Relaxed crystal structures

Sc2W3Si4 (Pnma), relaxed in r2SCAN:
{"group": "Pnma", "cell": {"a": 6.534, "b": 12.61, "c": 6.766}, "sites": [["Sc", "8d", 0.004, 0.0921, 0.1696], ["W", "4c", 0.1636, 0.25, 0.4965], ["W", "8d", 0.17, 0.6239, 0.3346], ["Si", "4c", 0.033, 0.25, 0.8793], ["Si", "4c", 0.2982, 0.25, 0.1411], ["Si", "8d", 0.1657, 0.0443, 0.5376]]}

Y2W3Si4 (Pnma), relaxed in r2SCAN:
{"group": "Pnma", "cell": {"a": 6.737, "b": 12.877, "c": 6.926}, "sites": [["Y", "8d", 0.0018, 0.0938, 0.1673], ["W", "4c", 0.1643, 0.25, 0.5017], ["W", "8d", 0.168, 0.625, 0.3344], ["Si", "4c", 0.0361, 0.25, 0.8682], ["Si", "4c", 0.3015, 0.25, 0.129], ["Si", "8d", 0.1594, 0.0467, 0.5426]]}

Y2W3Ge4 (Pnma), relaxed in r2SCAN:
{"group": "Pnma", "cell": {"a": 6.91, "b": 13.063, "c": 7.035}, "sites": [["Y", "8d", 0.0105, 0.0915, 0.1709], ["W", "4c", 0.1656, 0.25, 0.5109], ["W", "8d", 0.1685, 0.6279, 0.3474], ["Ge", "4c", 0.0309, 0.25, 0.8705], ["Ge", "4c", 0.3111, 0.25, 0.1469], ["Ge", "8d", 0.171, 0.0478, 0.5496]]}

Y2Mo3Si4 (Pnma), relaxed in r2SCAN:
{"group": "Pnma", "cell": {"a": 6.746, "b": 12.91, "c": 6.948}, "sites": [["Y", "8d", 0.0011, 0.0946, 0.1669], ["Mo", "4c", 0.1653, 0.25, 0.4995], ["Mo", "8d", 0.1686, 0.6247, 0.3325], ["Si", "4c", 0.0361, 0.25, 0.8633], ["Si", "4c", 0.3025, 0.25, 0.1246], ["Si", "8d", 0.1574, 0.0472, 0.5423]]}

Sc2W3Ge4 (Pnma), relaxed in r2SCAN:
{"group": "Pnma", "cell": {"a": 6.7, "b": 12.828, "c": 6.886}, "sites": [["Sc", "8d", 0.0121, 0.0891, 0.1743], ["W", "4c", 0.1602, 0.25, 0.5085], ["W", "8d", 0.1707, 0.6268, 0.3487], ["Ge", "4c", 0.0275, 0.25, 0.8827], ["Ge", "4c", 0.3066, 0.25, 0.159], ["Ge", "8d", 0.1782, 0.0452, 0.545]]}
